Relaxed structures: α-FeSi2 on BP(110)

The contact is strained to fit the semiconductor's face, in one or more orientations, and the learned potential PET-MAD chose the terminations. DFT then relaxed each cell, with the semiconductor's middle held.

A periodic cell with two interfaces (B42Fe18P42Si36), relaxed in r2SCAN:
138
Lattice="3.2046 4.532 0 -6.4092 4.532 0 -3.2196 -0.0164 38.0352" pbc="T T T"
B -1.602 2.266 0.801
P -3.205 3.399 0.801
P 0 3.399 0.801
B -4.807 6.798 0.801
B -1.602 6.798 0.801
P -3.205 7.931 0.801
P -1.602 1.133 2.403
B -6.409 4.532 2.403
B -3.205 4.532 2.403
B 0 4.532 2.403
P -4.807 5.665 2.403
P -1.602 5.665 2.403
B -1.602 2.266 4.006
P -3.205 3.399 4.006
P 0 3.399 4.006
B -4.807 6.798 4.006
B -1.602 6.798 4.006
P -3.205 7.931 4.006
P -1.591 1.147 5.608
B -6.408 4.53 5.593
B -3.223 4.515 5.615
B 0.008 4.544 5.63
P -1.617 5.648 5.619
P -4.812 5.664 5.585
B -1.583 2.323 7.186
P -3.231 3.345 7.212
B -4.8 6.812 7.161
B -1.64 6.771 7.225
P -3.217 7.924 7.183
P 0.031 3.431 7.256
B -6.416 4.579 8.692
P -4.813 5.588 8.651
P -1.556 1.22 8.76
B -3.27 4.392 8.823
P -1.664 5.554 8.81
B 0.06 4.592 8.88
Si -3.309 8.355 10.519
Si -4.637 6.536 10.63
Si -3.526 3.729 10.845
Si 0.265 4.22 10.904
Si -1.322 1.995 10.96
Si -1.923 5.987 11.021
Fe -3.221 1.723 12.265
Fe -1.628 3.968 12.251
Fe -1.136 0.205 12.371
Fe 0.465 2.47 12.381
Fe -5.305 3.236 12.364
Fe -3.711 5.479 12.397
Si -4.021 7.383 13.646
Si -1.364 2.072 13.68
Si -3.485 3.602 13.675
Si 0.239 4.346 13.665
Si -5.635 5.107 13.652
Si -1.879 5.884 13.679
Si -1.352 2.072 16.02
Si -3.494 3.591 16.017
Si 0.251 4.341 16.013
Si -5.628 5.098 16.004
Si -1.888 5.859 16.02
Si -4.023 7.367 16.003
Fe -3.223 1.699 17.407
Fe -5.361 3.213 17.41
Fe -1.621 3.965 17.404
Fe -7.494 4.719 17.409
Fe -3.759 5.479 17.402
Fe -5.892 6.985 17.403
Si -1.351 2.075 18.8
Si -3.49 3.592 18.793
Si 0.251 4.337 18.793
Si -5.625 5.1 18.811
Si -1.891 5.856 18.796
Si -4.026 7.363 18.809
Si -3.48 3.608 21.139
Si 0.24 4.328 21.137
Si -1.881 5.858 21.142
Si -1.362 2.07 21.152
Si -5.621 5.107 21.171
Si -4.031 7.363 21.166
Fe -5.312 3.202 22.422
Fe -7.544 4.724 22.437
Fe -5.941 6.991 22.448
Fe -3.701 5.49 22.454
Fe -3.229 1.691 22.567
Fe -1.617 3.977 22.553
Si -3.524 3.709 23.799
Si -1.336 1.942 23.915
Si 0.282 4.249 23.86
Si -1.923 5.983 23.974
Si -6.239 4.256 24.192
Si -4.911 6.076 24.301
B -1.539 2.312 25.94
B -4.876 2.111 25.997
P -3.267 3.271 26.01
P 0.048 3.474 26.064
B -4.815 6.829 26.132
P -6.417 3.308 26.173
P -1.569 1.151 27.564
B -3.247 4.486 27.596
B 0.018 4.579 27.638
P -4.82 5.643 27.644
P -1.635 5.596 27.609
B -6.403 4.529 27.666
B -4.831 2.23 29.207
B -1.594 2.265 29.189
P -6.418 3.384 29.248
P -3.223 3.361 29.201
B -4.81 6.778 29.238
P -6.398 7.931 29.215
B -6.416 4.518 30.838
B -3.221 4.505 30.813
B -0.007 4.522 30.819
P -1.619 5.642 30.816
P -8.016 5.656 30.809
P -4.815 5.651 30.835
B -4.825 2.245 32.423
B -1.613 2.253 32.419
P -6.422 3.387 32.433
P -3.22 3.38 32.422
B -4.817 6.782 32.433
P -6.417 7.921 32.424
B -6.424 4.516 34.029
B -3.22 4.516 34.029
B -0.015 4.516 34.029
P -8.027 5.649 34.029
P -4.822 5.649 34.029
P -1.617 5.649 34.029
B -4.822 2.25 35.632
B -1.617 2.25 35.632
P -6.424 3.383 35.632
P -3.22 3.383 35.632
B -4.822 6.782 35.632
P -6.424 7.915 35.632
B -6.424 4.516 37.234
B -3.22 4.516 37.234
B -0.015 4.516 37.234
P -8.027 5.649 37.234
P -4.822 5.649 37.234
P -1.617 5.649 37.234

A periodic cell with two interfaces (B64Fe24P64Si48), relaxed in r2SCAN:
200
Lattice="3.2046 4.532 0 -9.6138 4.532 0 3.5898 -3.9898 41.2512" pbc="T T T"
B -4.807 2.266 0.801
B -1.602 2.266 0.801
B 1.602 2.266 0.801
P -6.409 3.399 0.801
P -3.205 3.399 0.801
P 0 3.399 0.801
B -4.807 6.798 0.801
P -6.409 7.931 0.801
B 0 0 2.403
P -1.602 1.133 2.403
B -6.409 4.532 2.403
B -3.205 4.532 2.403
B 0 4.532 2.403
P -8.011 5.665 2.403
P -4.807 5.665 2.403
P -1.602 5.665 2.403
B -4.807 2.266 4.006
B -1.602 2.266 4.006
B 1.602 2.266 4.006
P -6.409 3.399 4.006
P -3.205 3.399 4.006
P 0 3.399 4.006
B -4.807 6.798 4.006
P -6.409 7.931 4.006
B 0 -0.005 5.617
P -1.606 1.125 5.61
P 1.605 1.134 5.611
B -6.403 4.536 5.615
B -3.205 4.533 5.601
B -0.004 4.52 5.612
P -4.802 5.675 5.608
P -1.601 5.663 5.597
B -1.616 2.247 7.218
B -4.804 2.265 7.189
B 1.6 2.255 7.221
P -6.398 3.411 7.227
P -3.205 3.398 7.197
P -0.01 3.377 7.217
P 3.202 3.397 7.226
B -4.798 6.812 7.21
B -0.008 -0.003 8.836
P -1.631 1.094 8.826
P 1.608 1.124 8.828
B -3.201 4.532 8.791
B -0.027 4.491 8.825
B -6.379 4.561 8.84
P -4.78 5.701 8.817
P -1.605 5.663 8.782
B -1.661 2.21 10.432
B -4.798 2.285 10.357
B 1.6 2.259 10.422
P -0.044 3.304 10.42
P -3.217 3.391 10.384
P 3.2 3.399 10.445
B -4.767 6.898 10.389
P -6.354 3.461 10.469
P -1.606 5.589 11.842
B -3.21 4.589 11.886
P -1.695 0.969 12.011
P 1.602 1.111 12.004
B -0.104 4.359 12.009
P -4.721 5.801 11.954
B -0.005 -0.048 12.062
B -6.306 4.65 12.08
Si -3.318 3.837 13.716
Si -4.621 1.99 13.83
Si -0.003 -0.608 14.048
Si -0.448 3.685 14.023
Si -6.019 4.302 14.097
Si -2.014 1.329 14.232
Si 1.558 1.766 14.175
Si -4.406 6.629 14.152
Fe 1.39 3.705 15.443
Fe 1.767 -0.277 15.47
Fe 3.369 2.013 15.498
Fe -0.198 1.415 15.554
Fe -5.876 2.562 15.591
Fe -2.158 3.145 15.553
Fe -4.272 4.83 15.563
Fe -0.58 5.399 15.595
Si -0.026 -0.558 16.876
Si -2.014 1.189 16.915
Si 1.596 1.712 16.894
Si -4.014 2.856 16.865
Si -0.396 3.444 16.895
Si -6.045 4.51 16.888
Si -2.43 5.105 16.874
Si -4.447 6.764 16.902
Si -0.017 -0.566 19.224
Si -2.016 1.138 19.246
Si 1.587 1.703 19.233
Si -4.027 2.839 19.219
Si -0.411 3.407 19.236
Si -6.036 4.535 19.229
Si -2.426 5.102 19.222
Si -4.434 6.798 19.234
Fe 1.784 -0.281 20.624
Fe -3.825 0.852 20.625
Fe -0.215 1.426 20.621
Fe 3.385 1.987 20.619
Fe -5.831 2.545 20.619
Fe -2.223 3.118 20.624
Fe 1.386 3.692 20.632
Fe -4.23 4.811 20.622
Si -0.01 -0.562 22.008
Si -2.018 1.137 22.029
Si 1.592 1.704 22.018
Si -4.034 2.834 22.012
Si -0.418 3.397 22.026
Si -6.03 4.536 22.013
Si -2.433 5.097 22.007
Si -4.429 6.8 22.022
Si -0.013 -0.522 24.34
Si -2.445 5.051 24.343
Si 1.978 -2.27 24.373
Si 3.599 -0.003 24.355
Si -2.012 1.146 24.386
Si 1.605 1.73 24.36
Si -4.043 2.799 24.357
Si -0.43 3.394 24.376
Fe 1.804 -0.298 25.698
Fe -3.875 0.847 25.656
Fe -0.157 1.43 25.702
Fe -2.272 3.114 25.686
Fe 1.421 3.684 25.657
Fe -4.242 4.833 25.749
Fe 3.392 1.992 25.808
Fe -5.844 2.542 25.779
Si -0.012 -0.386 27.019
Si 3.563 0.05 27.075
Si -2.405 4.912 27.097
Si 2.002 -2.325 27.203
Si 1.554 1.968 27.228
Si -4.018 2.583 27.154
Si -2.624 0.275 27.422
Si -1.322 2.123 27.536
B 1.994 -1.766 29.19
P 0.303 -0.749 29.241
P 3.601 -0.608 29.249
B 1.896 2.642 29.241
B -4.309 2.929 29.172
P -2.724 4.08 29.296
B -1.211 2.871 29.367
P 0.393 3.87 29.409
B 0.338 0.491 30.82
B 3.596 0.54 30.83
P 1.953 1.586 30.831
P -4.358 1.739 30.783
P 5.196 1.679 30.805
B -2.8 0.565 30.895
P -1.218 1.67 30.868
B -2.772 5.177 30.862
B 1.985 -1.72 32.412
P 0.363 -0.625 32.427
P 3.604 -0.598 32.423
B -4.384 2.842 32.411
B 1.967 2.772 32.426
P -2.785 3.982 32.438
B -1.208 2.812 32.459
P 0.389 3.942 32.469
B 0.375 0.528 34.033
B 3.591 0.537 34.028
P -4.407 1.692 34.025
P 1.98 1.659 34.035
P 5.192 1.681 34.023
B -2.809 5.094 34.043
B -2.813 0.546 34.059
P -1.214 1.68 34.055
B 1.99 -1.726 35.636
P 0.384 -0.597 35.64
P 3.594 -0.587 35.638
B -4.415 2.815 35.637
B 1.986 2.8 35.64
P -2.811 3.951 35.643
P -2.815 -0.59 35.652
B -1.214 2.812 35.652
P 1.988 -2.857 37.245
B -2.819 0.542 37.245
B 0.385 0.542 37.245
B 3.59 0.542 37.245
P -4.422 1.675 37.245
P -1.217 1.675 37.245
P 1.988 1.675 37.245
B -2.819 5.074 37.245
B 1.988 -1.724 38.848
P -2.819 -0.591 38.848
P 0.385 -0.591 38.848
P 3.59 -0.591 38.848
B -4.422 2.808 38.848
B -1.217 2.808 38.848
B 1.988 2.808 38.848
P -2.819 3.941 38.848
P 1.988 -2.857 40.45
B -2.819 0.542 40.45
B 0.385 0.542 40.45
B 3.59 0.542 40.45
P -4.422 1.675 40.45
P -1.217 1.675 40.45
P 1.988 1.675 40.45
B -2.819 5.074 40.45
